Relaxed point defects in K3TaNb2O9 (P-3)

Each is one defect in a periodic cell, named by the atoms that it adds and removes. Nearby atoms may have rearranged, and its site needn't be the most stable one. Unless it was free, the lattice is the bulk crystal's, which may come from another functional.

Nb in place of one O atom (K24Nb17O71Ta8, charge -1, atomic moments summing to 1.7 μB), loosely relaxed in r2SCAN:
120
Lattice="10.9015 0 0 5.4508 9.441 0 0 0 17.7292" pbc="T T T"
Nb 2.762 4.775 0.023
K 8.308 7.827 0.504
K 5.626 2.987 0.56
K 13.554 8.034 0.569
K 10.766 3.144 0.652
O 12.162 5.389 1.528
O 3.033 3.159 1.559
O 9.395 5.67 1.645
O 4.02 5.833 1.62
O 11.102 7.803 1.621
O 3.921 0.537 1.68
O 1.233 1.184 1.705
O 6.6 5.211 1.706
O 5.933 7.882 1.728
O 9.375 0.51 1.779
O 6.746 0.972 1.754
O 8.441 3.033 1.769
Nb 0.064 0.045 2.756
Nb 8.137 4.665 2.764
Nb 2.75 4.758 2.831
Nb 10.902 9.381 2.752
Nb 10.891 6.222 2.935
Nb 2.789 1.638 2.984
Nb 5.466 6.348 3.022
Nb 8.179 1.524 3.172
O 10.526 7.808 4.04
O 7.029 0.3 4.127
O 1.592 0.534 4.073
O 4.369 1.045 4.068
O 9.823 1.191 4.13
O 7.667 3.137 4.128
O 9.634 5.115 4.052
O 12.322 5.614 4.132
O 7.003 5.822 4.088
O 5.128 7.983 4.091
O 2.686 3.181 4.167
O 4.177 5.425 4.157
K 11.038 3.226 5.335
K 13.664 7.723 5.346
K 8.177 7.896 5.324
K 5.32 3.205 5.362
K 10.898 0.036 6.379
K 8.174 4.715 6.365
K 13.611 4.741 6.436
K 10.913 9.422 6.364
O 3.128 0.005 7.688
O 6.547 2.007 7.708
O 11.997 2.049 7.706
O 9.332 2.738 7.697
O 3.88 2.76 7.717
O 5.88 4.679 7.719
O 11.292 4.706 7.693
O 14.77 6.732 7.701
O 9.296 6.759 7.673
O 6.629 7.464 7.681
O 12.102 7.451 7.682
O 14.038 9.407 7.696
Ta 2.684 1.597 8.713
Ta 8.153 1.567 8.701
Ta 5.469 6.292 8.708
Ta 10.891 6.322 8.687
Ta 5.419 3.142 9.025
Ta 10.86 3.182 9.013
Ta 8.17 7.897 8.978
Ta 13.639 7.856 9.005
O 2.228 0.046 9.979
O 7.789 0.016 10.018
O 4.212 1.997 10.031
O 9.672 2.029 10.02
O 6.994 2.645 10.035
O 12.456 2.742 10.023
O 5.023 4.755 10.026
O 10.419 4.8 9.992
O 7.023 6.699 9.989
O 12.454 6.685 9.995
O 4.342 7.426 10.008
O 9.802 7.531 9.956
K 10.824 0.042 11.314
K 5.516 0.1 11.341
K 8.1 4.653 11.323
K 13.615 4.718 11.42
K 10.764 6.458 12.286
K 2.631 1.396 12.357
K 8.224 1.52 12.434
K 5.48 6.411 12.358
O 8.374 6.24 13.479
O 6.677 8.5 13.525
O 9.474 8.911 13.53
O 11.123 1.599 13.61
O 9.225 3.68 13.591
O 12.136 8.33 13.623
O 14.876 8.919 13.645
O 5.86 1.568 13.676
O 6.41 4.371 13.728
O 14.06 6.203 13.679
O 3.633 3.367 13.763
O 11.665 4.839 14.048
Nb 8.218 7.82 14.552
Nb 13.69 7.759 14.707
Nb 5.305 3.117 14.77
Nb 10.889 3.143 14.797
Nb 0.052 0.004 14.945
Nb 8.107 4.617 14.879
Nb 13.398 4.561 14.923
Nb 10.965 9.408 14.941
O 8.016 6.259 15.935
O 9.697 8.31 15.915
O 5.05 1.526 16.036
O 6.937 3.49 15.98
O 15.173 8.377 16.028
O 7.024 8.739 15.96
O 12.492 8.919 16.015
O 10.897 1.56 16.132
O 9.603 3.962 16.086
O 4.192 4.116 16.21
O 13.392 6.273 16.199
K 10.741 6.221 16.991
K 2.646 1.413 17.11
K 8.324 1.553 17.128
K 5.639 6.368 17.101

Nb in place of one O atom (K24Nb17O71Ta8, charge -3), loosely relaxed in r2SCAN:
120
Lattice="10.9015 0 0 5.4508 9.441 0 0 0 17.7292" pbc="T T T"
K 5.47 3.165 0.575
K 8.089 7.791 0.571
K 13.726 7.824 0.605
K 10.668 2.98 0.77
O 2.691 3.105 1.113
O 12.139 5.247 1.36
O 3.891 0.488 1.576
O 4.16 5.601 1.643
O 1.158 0.992 1.655
O 9.438 5.758 1.695
O 11.281 7.888 1.66
O 6.655 1.154 1.816
O 6.731 5.254 1.777
O 5.767 7.773 1.81
O 9.303 0.505 1.863
O 8.429 3.065 1.862
Nb 2.748 4.559 2.599
Nb 5.349 0.065 2.708
Nb 2.676 1.781 2.812
Nb 8.245 4.702 2.846
Nb 10.967 6.345 2.923
Nb 5.494 9.391 2.856
Nb 5.445 6.183 3.123
Nb 8.162 1.512 3.224
O 12.601 5.967 3.811
O 12.728 3.241 3.868
O 4.238 1.24 3.957
O 10.418 7.912 3.991
O 1.518 0.487 4.058
O 4.249 5.003 4.078
O 9.802 5.213 4.094
O 6.887 0.445 4.197
O 7.041 5.708 4.191
O 5.114 7.78 4.202
O 9.707 0.937 4.263
O 7.957 3.153 4.278
K 8.115 7.891 5.267
K 5.534 3.093 5.354
K 10.695 3.082 5.401
K 13.65 7.89 5.356
K 13.528 4.643 6.192
K 10.787 9.409 6.321
K 8.209 4.804 6.42
K 5.532 9.418 6.399
O 6.55 1.927 7.736
O 11.989 2.052 7.707
O 3.872 2.738 7.688
O 5.895 4.635 7.695
O 11.317 4.73 7.699
O 14.732 6.67 7.7
O 9.333 6.805 7.677
O 6.638 7.4 7.678
O 12.103 7.513 7.69
O 8.522 9.418 7.683
O 14.121 9.425 7.733
O 9.318 2.791 7.755
Ta 2.685 1.577 8.704
Ta 8.175 1.577 8.746
Ta 5.448 6.247 8.684
Ta 10.919 6.348 8.694
Ta 5.428 3.112 9
Ta 10.891 3.188 9.03
Ta 8.152 7.864 9.011
Ta 13.667 7.884 9.005
O 2.207 0.021 9.986
O 7.787 0.039 10.034
O 4.258 1.92 9.983
O 9.721 2.024 10.05
O 1.599 2.737 10.013
O 7.035 2.723 10.017
O 4.971 4.723 9.977
O 10.496 4.808 10.009
O 7.025 6.62 9.975
O 12.455 6.749 10
O 4.38 7.452 9.98
O 9.775 7.477 9.994
K 13.583 4.778 11.342
K 8.27 4.673 11.396
K 10.951 9.437 11.398
K 10.84 0.047 11.507
K 2.826 1.646 12.416
K 5.532 6.129 12.38
K 10.908 6.339 12.426
K 8.112 1.74 12.523
O 14.031 6.529 13.434
O 4.064 3.76 13.454
O 5.733 1.552 13.627
O 6.774 4.125 13.612
O 12.083 4.336 13.605
O 8.543 6.209 13.556
O 6.5 8.261 13.607
O 9.345 8.943 13.559
O 12.027 8.374 13.668
O 9.483 3.599 13.799
O 14.765 9.285 13.809
O 11.742 1.565 14.036
Nb 8.104 7.818 14.592
Nb 5.433 3.175 14.735
Nb 13.657 4.806 14.675
Nb 13.67 7.876 14.769
Nb 5.432 0.003 14.946
Nb 8.315 4.62 14.927
Nb 10.907 0.115 15.037
Nb 11.271 3.305 15.186
O 5.153 1.623 16.036
O 6.953 3.666 16.037
O 7.971 6.316 15.956
O 9.566 8.466 15.968
O 6.918 8.721 16.03
O 4.155 4.102 16.103
O 13.206 6.307 16.058
O 15.122 8.258 16.067
O 12.409 8.953 16.058
O 10.552 1.584 16.226
O 9.761 4.241 16.224
K 2.754 1.223 17.019
Nb 13.147 4.404 17.12
K 5.597 6.255 17.116
K 10.683 6.496 17.117
K 8.111 1.565 17.217

Nb in place of one O atom (K24Nb17O71Ta8, charge +2, atomic moments summing to 0.9 μB), loosely relaxed in r2SCAN:
120
Lattice="10.9015 0 0 5.4508 9.441 0 0 0 17.7292" pbc="T T T"
K 8.2 7.878 0.547
K 5.599 3.049 0.605
K 10.742 3.044 0.606
K 13.592 8.037 0.619
O 2.97 3.162 1.463
O 12.099 5.295 1.486
O 3.974 5.791 1.527
O 3.905 0.567 1.666
O 1.231 1.07 1.677
O 6.629 5.225 1.696
O 9.39 5.8 1.686
O 5.816 7.831 1.696
O 11.174 7.857 1.677
O 9.359 0.557 1.765
O 6.731 1.052 1.758
O 8.469 3.08 1.771
Nb 5.443 0.025 2.731
Nb 8.177 4.705 2.743
Nb 13.622 4.759 2.712
Nb 5.455 9.432 2.738
Nb 2.707 1.555 3.016
Nb 5.488 6.301 3.038
Nb 10.848 6.346 3.033
Nb 8.182 1.563 3.201
O 2.273 3.203 3.933
O 4.311 1.163 4.044
O 4.252 5.141 3.985
O 12.492 5.894 3.952
O 1.579 0.416 4.06
O 6.963 0.394 4.136
O 9.798 1.105 4.144
O 7.768 3.191 4.146
O 9.722 5.146 4.062
O 7.039 5.861 4.073
O 5.046 7.893 4.063
O 10.421 7.899 4.057
K 5.436 3.16 5.434
K 10.901 3.16 5.431
K 8.149 7.865 5.446
K 13.645 7.854 5.435
K 8.175 4.726 6.43
K 13.612 4.715 6.404
K 5.46 9.439 6.43
K 10.879 9.43 6.418
O 6.573 2.013 7.691
O 12.028 2.031 7.697
O 3.904 2.727 7.695
O 9.36 2.722 7.692
O 5.857 4.68 7.704
O 11.303 4.688 7.698
O 9.298 6.747 7.704
O 14.75 6.725 7.701
O 6.63 7.44 7.707
O 12.085 7.439 7.697
O 8.571 9.406 7.704
O 14.038 9.395 7.694
Ta 2.716 1.572 8.705
Ta 8.171 1.563 8.69
Ta 5.444 6.283 8.711
Ta 10.891 6.292 8.706
Ta 5.445 3.137 9.01
Ta 10.892 3.146 9.013
Ta 8.164 7.867 9.023
Ta 13.62 7.857 9.011
O 2.296 0.033 10.02
O 7.765 0.023 10.011
O 4.252 1.987 10.018
O 9.705 1.987 10.013
O 1.587 2.702 10.022
O 7.036 2.679 10.012
O 5.034 4.739 10.025
O 10.481 4.752 10.02
O 6.976 6.71 10.028
O 12.43 6.706 10.023
O 4.306 7.398 10.025
O 9.762 7.42 10.023
K 5.462 0.001 11.283
K 8.154 4.701 11.285
K 13.622 4.72 11.308
K 16.328 9.433 11.294
K 2.724 1.546 12.272
K 8.165 1.554 12.264
K 5.445 6.277 12.291
K 10.889 6.316 12.283
O 11.332 1.55 13.646
O 9.264 3.579 13.622
O 8.553 6.217 13.577
O 6.552 8.329 13.593
O 9.392 9.003 13.575
O 5.893 1.54 13.656
O 6.579 4.293 13.685
O 12.059 8.299 13.672
O 14.779 9.077 13.702
O 3.803 3.511 13.781
O 12.043 4.365 13.786
O 14.066 6.282 13.768
Nb 8.177 7.846 14.525
Nb 10.832 3.123 14.641
Nb 5.451 3.072 14.697
Nb 13.661 7.902 14.723
Nb 0.034 0.006 15.001
Nb 8.142 4.699 14.984
Nb 13.597 4.697 14.985
Nb 10.911 9.393 14.98
O 9.642 8.342 15.948
O 5.158 1.554 16.041
O 10.682 1.637 16.05
O 6.911 3.623 16.048
O 9.697 4.133 16.032
O 7.891 6.324 15.962
O 7.024 8.85 15.969
O 15.153 8.391 16.064
O 12.454 8.887 16.059
O 4.137 4.065 16.27
O 13.4 6.291 16.259
K 2.746 1.392 17.108
K 10.714 6.333 17.116
K 5.596 6.371 17.142
K 8.199 1.564 17.169
Nb 13.557 4.71 17.698

Nb in place of one O atom (K24Nb17O71Ta8, charge +4, atomic moments summing to 0.8 μB), loosely relaxed in r2SCAN:
120
Lattice="10.9015 0 0 5.4508 9.441 0 0 0 17.7292" pbc="T T T"
Nb 13.644 4.804 0.019
K 8.212 7.9 0.542
K 5.644 3.024 0.616
K 10.74 3.077 0.627
K 13.574 8.127 0.694
O 3.055 3.293 1.528
O 12.2 5.279 1.476
O 3.912 0.606 1.645
O 3.906 5.844 1.607
O 11.134 7.845 1.64
O 9.416 0.632 1.732
O 6.764 0.997 1.711
O 1.267 1.125 1.671
O 8.42 3.092 1.725
O 6.612 5.262 1.681
O 9.403 5.781 1.651
O 5.84 7.867 1.7
Nb 0.027 0.043 2.732
Nb 5.453 0.026 2.701
Nb 8.159 4.701 2.717
Nb 13.645 4.79 2.925
Nb 2.74 1.571 3.008
Nb 5.52 6.36 3.04
Nb 10.812 6.356 3.003
Nb 8.184 1.566 3.177
O 1.61 0.455 4.049
O 4.342 1.183 4.015
O 2.279 3.226 3.987
O 9.723 5.131 4.019
O 4.28 5.172 4.046
O 12.484 5.942 3.969
O 10.387 7.894 4.018
O 6.965 0.384 4.093
O 9.796 1.11 4.124
O 7.76 3.198 4.106
O 7.052 5.888 4.057
O 5.069 7.934 4.055
K 5.458 3.148 5.473
K 10.874 3.153 5.463
K 8.139 7.883 5.468
K 13.67 7.883 5.464
K 8.188 4.736 6.448
K 10.876 9.4 6.435
K 0.025 0.002 6.463
K 13.597 4.703 6.52
O 6.571 1.99 7.682
O 12.03 2.043 7.701
O 3.911 2.706 7.699
O 9.351 2.704 7.686
O 5.867 4.66 7.705
O 11.267 4.677 7.696
O 14.772 6.717 7.69
O 9.312 6.763 7.687
O 6.64 7.421 7.692
O 12.097 7.406 7.69
O 8.557 9.412 7.695
O 14.045 9.372 7.687
Ta 8.168 1.537 8.676
Ta 2.709 1.571 8.714
Ta 5.459 6.267 8.706
Ta 10.887 6.282 8.708
Ta 5.448 3.115 9.006
Ta 10.877 3.137 9.014
Ta 13.626 7.825 8.999
Ta 8.17 7.865 9.002
O 2.313 0.025 10.019
O 4.23 2.007 10.037
O 9.688 1.98 10.008
O 7.018 2.612 10.016
O 1.565 2.687 10.037
O 5.084 4.723 10.033
O 10.472 4.741 10.026
O 6.98 6.725 10.021
O 12.429 6.684 10.026
O 4.298 7.348 10.03
O 9.758 7.408 10.018
O 13.231 9.428 10
K 2.773 4.692 11.237
K 8.102 4.667 11.2
K 10.916 9.434 11.211
K 16.324 9.41 11.2
K 2.705 1.469 12.237
K 8.178 1.456 12.177
K 5.505 6.32 12.243
K 10.83 6.308 12.23
O 11.219 1.563 13.532
O 9.118 3.518 13.532
O 5.942 1.451 13.618
O 6.506 4.277 13.646
O 8.484 6.196 13.559
O 6.571 8.391 13.569
O 9.44 8.936 13.556
O 14.789 9.038 13.705
O 12.099 8.122 13.761
O 3.719 3.395 13.889
O 11.974 4.439 14.057
O 14.473 6.26 14.106
Nb 10.649 3.105 14.505
Nb 8.175 7.845 14.498
Nb 5.454 2.968 14.613
Nb 13.712 7.927 14.806
Nb 0.058 0.038 14.963
Nb 8.028 4.716 14.958
Nb 13.629 4.742 15.01
Nb 10.923 9.327 14.991
O 9.62 4.118 15.941
O 7.807 6.322 15.942
O 9.645 8.291 15.94
O 7.045 8.903 15.936
O 5.115 1.511 15.99
O 10.75 1.739 15.97
O 6.822 3.596 16.002
O 15.172 8.541 16.123
O 12.486 8.931 16.085
O 4.011 4.008 16.423
O 13.387 6.32 16.41
K 2.742 1.447 17.121
K 8.251 1.602 17.134
K 10.674 6.28 17.092
K 5.554 6.452 17.156

Nb in place of one O atom (K24Nb17O71Ta8, charge +6, atomic moments summing to 0.9 μB), loosely relaxed in r2SCAN:
120
Lattice="10.9015 0 0 5.4508 9.441 0 0 0 17.7292" pbc="T T T"
Nb 13.647 4.971 0.439
K 13.529 8.246 0.507
K 5.586 2.978 0.576
K 10.741 3.003 0.617
K 8.22 7.948 0.575
O 3.948 0.593 1.666
O 9.44 0.624 1.669
O 6.776 0.997 1.678
O 1.305 1.13 1.674
O 8.44 3.111 1.696
O 12.114 5.134 1.705
O 9.331 5.835 1.712
O 3.802 5.921 1.672
O 5.869 7.824 1.731
O 11.204 7.796 1.678
O 3.074 3.338 1.752
O 6.496 5.179 1.767
Nb 0.034 0.044 2.699
Nb 8.117 4.681 2.728
Nb 10.962 9.434 2.71
Nb 2.783 1.501 3.061
Nb 8.208 1.57 3.139
Nb 10.763 6.332 3.074
Nb 5.54 6.392 3.141
Nb 13.579 4.67 3.296
O 1.648 0.355 4.022
O 4.387 1.138 4.031
O 9.672 5.102 4.048
O 10.397 7.891 4.047
O 7.022 0.363 4.061
O 9.847 1.17 4.055
O 7.726 3.182 4.078
O 4.307 5.149 4.122
O 12.412 5.889 4.145
O 7.077 5.965 4.094
O 4.999 7.97 4.055
O 2.3 3.101 4.236
K 5.465 3.102 5.497
K 10.832 3.166 5.521
K 8.197 7.892 5.533
K 13.641 7.891 5.501
K 0.026 0.003 6.462
K 8.148 4.738 6.476
K 10.907 9.413 6.468
K 2.73 4.709 6.696
O 6.584 2.039 7.639
O 14.021 9.397 7.644
O 12.064 2.031 7.692
O 3.94 2.671 7.677
O 9.379 2.721 7.661
O 5.808 4.699 7.669
O 11.275 4.666 7.697
O 9.313 6.742 7.699
O 14.775 6.788 7.674
O 6.655 7.431 7.691
O 12.092 7.398 7.684
O 8.585 9.386 7.704
Ta 8.173 1.569 8.622
Ta 2.744 1.55 8.703
Ta 5.443 6.305 8.692
Ta 10.894 6.266 8.705
Ta 10.909 3.112 9.005
Ta 5.46 3.152 8.98
Ta 8.178 7.848 9.014
Ta 13.609 7.869 8.986
O 2.402 0.019 10.043
O 7.74 0.036 9.952
O 4.26 2.043 10.026
O 9.705 1.962 9.972
O 1.586 2.638 10.037
O 7.057 2.701 9.953
O 10.565 4.71 10.046
O 5.062 4.754 10.008
O 12.417 6.732 10.026
O 6.94 6.759 10.033
O 9.73 7.314 10.047
O 4.271 7.382 10.025
K 2.727 4.707 11.097
K 8.172 4.738 11.123
K 10.867 9.387 11.108
K 5.492 9.428 11.151
K 8.129 1.541 12.023
K 2.784 1.556 12.187
K 5.45 6.288 12.179
K 10.886 6.259 12.188
O 5.916 1.448 13.436
O 9.145 3.445 13.494
O 6.636 4.28 13.503
O 9.387 8.992 13.526
O 11.399 1.512 13.578
O 8.607 6.189 13.562
O 12.048 8.213 13.573
O 6.553 8.265 13.601
O 14.814 9.229 13.557
O 3.798 3.562 13.99
O 14.292 6.299 14.101
O 11.983 4.377 14.215
Nb 5.568 2.985 14.417
Nb 10.637 2.998 14.469
Nb 8.211 7.827 14.478
Nb 13.705 8.122 14.512
Nb 8.091 4.733 14.913
Nb 10.902 9.372 14.882
Nb 5.576 9.411 14.97
Nb 13.615 4.806 15.082
O 5.144 1.58 15.847
O 6.757 3.679 15.908
O 9.638 4.086 15.91
O 7.854 6.318 15.93
O 9.721 8.301 15.896
O 15.202 8.333 15.93
O 7.108 8.919 15.946
O 12.587 9.038 15.87
O 10.651 1.662 15.954
O 13.047 6.017 16.596
O 3.545 3.923 16.664
K 8.185 1.711 17.108
K 2.834 1.406 17.151
K 10.514 6.253 17.171
K 5.647 6.417 17.205

Nb in place of one O atom (K24Nb17O71Ta8, charge -2, atomic moments summing to 2.6 μB), loosely relaxed in r2SCAN:
120
Lattice="10.9015 0 0 5.4508 9.441 0 0 0 17.7292" pbc="T T T"
K 5.536 3 0.592
K 8.294 7.968 0.59
K 13.594 8.013 0.601
K 10.869 3.018 0.673
O 2.626 3.137 1.358
O 4.093 0.779 1.606
O 12.206 5.378 1.558
O 4.094 5.608 1.593
O 1.302 0.922 1.668
O 6.693 5.148 1.707
O 9.453 5.783 1.684
O 11.129 7.888 1.687
O 9.422 0.539 1.805
O 6.817 1.013 1.77
O 8.576 3.066 1.796
O 5.885 7.769 1.754
Nb 5.432 0.053 2.8
Nb 2.796 4.57 2.828
Nb 8.255 4.705 2.764
Nb 5.521 9.382 2.838
Nb 2.744 1.701 2.914
Nb 5.494 6.213 3.016
Nb 10.986 6.312 2.994
Nb 8.209 1.551 3.163
O 12.565 5.844 4.022
O 1.473 0.513 4.103
O 4.166 0.933 4.118
O 2.108 3.166 4.113
O 4.326 5.086 4.103
O 9.787 5.159 4.071
O 7.103 5.844 4.067
O 5.062 7.808 4.099
O 10.609 7.867 4.106
O 6.904 0.533 4.208
O 9.716 0.981 4.227
O 7.849 3.196 4.168
K 5.441 3.016 5.34
K 13.626 7.904 5.344
K 8.202 7.959 5.263
K 10.781 3.095 5.406
K 13.584 4.714 6.316
K 8.157 4.802 6.356
K 5.489 9.397 6.388
K 10.836 9.389 6.392
O 3.069 0 7.683
O 6.51 1.949 7.74
O 11.934 2.03 7.73
O 3.841 2.748 7.715
O 9.27 2.793 7.743
O 5.867 4.636 7.716
O 11.298 4.711 7.707
O 14.758 6.71 7.695
O 9.316 6.788 7.666
O 6.64 7.402 7.665
O 12.108 7.471 7.691
O 14.071 9.419 7.726
Ta 2.641 1.592 8.711
Ta 8.134 1.568 8.726
Ta 5.456 6.258 8.693
Ta 10.898 6.333 8.688
Ta 5.388 3.117 9.027
Ta 10.834 3.196 9.031
Ta 8.156 7.885 8.978
Ta 13.647 7.855 9.009
O 2.191 0.031 9.975
O 7.787 0.009 10.035
O 4.182 1.969 10.026
O 9.655 2.037 10.043
O 12.436 2.748 10.029
O 4.995 4.737 10.019
O 10.401 4.82 9.999
O 7.019 6.671 9.978
O 12.453 6.692 10
O 4.354 7.418 9.997
O 9.794 7.545 9.954
O 6.965 2.64 10.051
K 10.805 0.042 11.323
K 8.089 4.647 11.344
K 5.52 0.108 11.369
K 13.58 4.722 11.45
K 10.737 6.47 12.294
K 2.61 1.407 12.365
K 5.517 6.422 12.36
K 8.247 1.557 12.461
O 8.372 6.277 13.492
O 6.694 8.531 13.521
O 11.102 1.607 13.589
O 9.241 3.723 13.59
O 14.112 6.237 13.627
O 12.109 8.322 13.629
O 9.47 8.952 13.553
O 14.872 8.953 13.629
O 5.901 1.579 13.68
O 3.686 3.372 13.716
O 6.458 4.38 13.71
O 11.76 4.728 13.849
Nb 8.229 7.852 14.585
Nb 13.69 7.763 14.685
Nb 5.326 3.147 14.76
Nb 10.92 3.165 14.779
Nb 0.046 0.013 14.924
Nb 8.132 4.647 14.893
Nb 13.441 4.593 14.882
Nb 5.536 0.002 14.956
O 9.706 8.36 15.943
O 5.056 1.573 16.028
O 6.954 3.537 15.994
O 8.064 6.286 15.96
O 15.185 8.351 15.998
O 7.012 8.724 15.966
O 12.525 8.99 16.007
O 10.916 1.559 16.109
O 9.647 3.992 16.077
O 13.328 6.331 16.13
O 4.218 4.174 16.164
K 2.653 1.402 17.059
K 10.696 6.26 17.074
K 5.677 6.352 17.13
K 8.334 1.6 17.166
Nb 13.563 4.774 17.614

Nb in place of one K atom (K23Nb17O72Ta8, charge +4), loosely relaxed in r2SCAN:
120
Lattice="10.9015 0 0 5.4508 9.441 0 0 0 17.7292" pbc="T T T"
Nb 10.901 3.139 0.446
K 5.457 3.114 0.472
K 8.198 7.877 0.469
K 13.603 7.881 0.472
O 11.629 1.649 1.456
O 9.24 3.261 1.458
O 11.837 4.524 1.465
O 6.643 5.186 1.585
O 3.888 5.811 1.588
O 5.818 7.883 1.587
O 3.836 0.445 1.73
O 9.2 0.425 1.684
O 6.655 1.155 1.718
O 3.221 3.024 1.691
O 9.398 5.98 1.684
O 11.319 7.804 1.725
Nb 10.852 0.002 2.58
Nb 2.739 4.667 2.576
Nb 8.205 4.76 2.577
Nb 10.904 9.43 2.645
Nb 5.447 6.291 2.987
Nb 8.171 1.391 3.124
Nb 2.89 1.655 3.133
Nb 10.75 6.379 3.128
O 1.61 0.357 3.666
O 7.666 3.143 3.653
O 12.513 5.929 3.673
O 4.285 5.073 3.912
O 7.087 5.893 3.91
O 4.969 7.91 3.909
O 9.82 1.075 4.041
O 2.333 3.245 4.042
O 9.643 5.112 4.041
O 7.034 0.243 4.064
O 4.452 1.242 4.07
O 10.326 7.94 4.066
K 10.903 3.144 5.425
K 5.542 3.236 5.471
K 13.656 7.742 5.471
K 8.057 7.897 5.47
K 10.861 0.029 6.505
K 2.717 4.666 6.504
K 8.227 4.737 6.508
K 10.903 9.438 6.489
O 6.607 2.04 7.691
O 12.068 2.072 7.671
O 3.951 2.705 7.685
O 9.39 2.668 7.672
O 5.873 4.693 7.707
O 11.249 4.692 7.673
O 14.759 6.728 7.706
O 9.307 6.786 7.685
O 12.094 7.414 7.692
O 6.627 7.451 7.705
O 8.556 9.419 7.692
O 14.001 9.383 7.687
Ta 2.735 1.585 8.712
Ta 8.182 1.554 8.713
Ta 5.451 6.291 8.728
Ta 10.884 6.294 8.713
Ta 5.465 3.147 9.019
Ta 10.9 3.146 9.004
Ta 8.166 7.879 9.019
Ta 13.62 7.851 9.019
O 2.314 0.046 10.023
O 7.786 0.022 10.026
O 4.257 2.013 10.026
O 9.72 1.988 10.018
O 1.592 2.705 10.017
O 7.056 2.685 10.024
O 5.048 4.748 10.031
O 10.481 4.745 10.017
O 6.984 6.72 10.031
O 12.424 6.705 10.025
O 4.312 7.408 10.032
O 9.752 7.402 10.026
K 5.45 -0.001 11.23
K 2.736 4.719 11.324
K 8.168 4.727 11.323
K 16.343 9.43 11.32
K 2.732 1.545 12.302
K 8.148 1.574 12.301
K 5.451 6.292 12.289
K 10.914 6.314 12.301
O 5.745 1.588 13.541
O 12.131 8.389 13.54
O 9.377 8.897 13.54
O 3.708 3.632 13.729
O 8.62 6.118 13.727
O 14.917 9.126 13.725
O 6.597 4.378 13.78
O 14.128 6.252 13.785
O 6.531 8.248 13.778
O 11.47 1.594 14.043
O 9.267 3.432 14.036
O 11.962 4.419 14.043
Nb 5.341 3.14 14.601
Nb 8.23 7.775 14.602
Nb 13.676 7.959 14.602
Nb 10.899 9.439 14.882
Nb 10.896 3.149 15
Nb 8.095 4.641 15.161
Nb 13.597 4.827 15.163
Nb 5.557 9.412 15.156
O 5.069 1.579 15.928
O 9.715 8.321 15.929
O 12.457 8.972 15.929
O 6.845 3.56 16.076
O 4.196 4.156 16.114
O 7.913 6.277 16.109
O 13.286 6.448 16.08
O 15.127 8.448 16.11
O 7.113 8.87 16.077
O 10.756 1.666 16.519
O 12.252 3.771 16.521
O 9.677 4.014 16.512
K 2.816 1.537 17.131
K 8.098 1.507 17.127
K 5.444 6.294 17.092
K 10.884 6.391 17.13

Nb in place of one K atom (K23Nb17O72Ta8, charge +3, atomic moments summing to 0.9 μB), loosely relaxed in r2SCAN:
120
Lattice="10.9015 0 0 5.4508 9.441 0 0 0 17.7292" pbc="T T T"
Nb 10.933 3.097 0.387
K 13.646 7.885 0.446
K 5.441 3.114 0.484
K 8.156 7.901 0.476
O 11.6 1.623 1.371
O 9.179 3.287 1.554
O 11.833 4.636 1.555
O 6.626 5.156 1.605
O 3.833 5.808 1.61
O 5.78 7.865 1.578
O 9.181 0.434 1.719
O 3.211 3.003 1.723
O 9.387 6.059 1.748
O 3.878 0.425 1.765
O 6.659 1.204 1.768
O 11.414 7.811 1.785
Nb 8.24 4.736 2.547
Nb 13.549 4.68 2.56
Nb 16.274 9.401 2.596
Nb 10.946 9.426 2.683
Nb 5.452 6.242 3.012
Nb 8.184 1.465 3.16
Nb 2.917 1.659 3.163
Nb 10.797 6.357 3.176
O 1.603 0.36 3.627
O 7.7 3.191 3.785
O 12.536 5.901 3.831
O 4.309 5.051 3.93
O 7.088 5.905 3.929
O 4.97 7.908 3.924
O 7.049 0.306 4.111
O 9.831 1.088 4.067
O 4.455 1.232 4.125
O 2.3 3.228 4.059
O 9.683 5.097 4.061
O 10.377 7.936 4.107
K 10.897 3.144 5.424
K 8.064 7.909 5.432
K 5.549 3.239 5.472
K 13.667 7.775 5.459
K 2.719 4.689 6.435
K 8.221 4.75 6.443
K 10.87 0.021 6.473
K 10.907 9.434 6.479
O 6.594 2.026 7.707
O 12.051 2.057 7.68
O 3.936 2.73 7.695
O 9.371 2.697 7.683
O 5.895 4.693 7.72
O 11.272 4.695 7.681
O 14.766 6.723 7.71
O 9.315 6.784 7.681
O 12.102 7.425 7.697
O 6.632 7.455 7.702
O 8.562 9.428 7.688
O 14.023 9.392 7.699
Ta 2.73 1.592 8.71
Ta 8.18 1.561 8.718
Ta 5.46 6.293 8.729
Ta 10.892 6.298 8.71
Ta 5.462 3.149 9.026
Ta 10.895 3.151 9.004
Ta 8.173 7.881 9.009
Ta 13.63 7.853 9.022
O 2.315 0.046 10.015
O 7.78 0.022 10.025
O 4.255 2.011 10.027
O 9.719 1.991 10.02
O 1.588 2.711 10.016
O 7.051 2.689 10.032
O 5.044 4.753 10.033
O 10.474 4.752 10.013
O 6.997 6.719 10.027
O 12.435 6.701 10.025
O 4.324 7.419 10.031
O 9.763 7.416 10.016
K 5.451 0.005 11.248
K 0.005 0.003 11.332
K 2.73 4.714 11.346
K 8.164 4.718 11.349
K 2.714 1.544 12.307
K 8.166 1.564 12.308
K 5.448 6.306 12.298
K 10.908 6.292 12.303
O 12.105 8.352 13.545
O 9.387 8.934 13.548
O 5.79 1.582 13.556
O 3.721 3.596 13.725
O 8.631 6.146 13.722
O 6.558 8.271 13.723
O 14.889 9.074 13.682
O 6.596 4.384 13.768
O 14.109 6.213 13.768
O 11.38 1.568 13.9
O 9.249 3.478 13.938
O 11.986 4.362 13.961
Nb 5.361 3.143 14.601
Nb 8.227 7.804 14.59
Nb 13.664 7.916 14.585
Nb 10.862 3.121 14.9
Nb 10.915 9.438 14.898
Nb 5.525 9.411 15.12
Nb 8.112 4.662 15.163
Nb 13.572 4.78 15.159
O 5.095 1.583 15.938
O 9.72 8.329 15.936
O 12.489 8.977 15.923
O 7.106 8.911 16.039
O 6.849 3.587 16.077
O 4.192 4.149 16.103
O 7.882 6.307 16.089
O 13.232 6.407 16.059
O 15.149 8.351 16.051
O 10.659 1.607 16.345
O 12.251 3.705 16.438
O 9.668 4.045 16.41
K 2.841 1.526 17.147
K 5.439 6.251 17.114
K 8.095 1.547 17.173
K 10.867 6.388 17.188
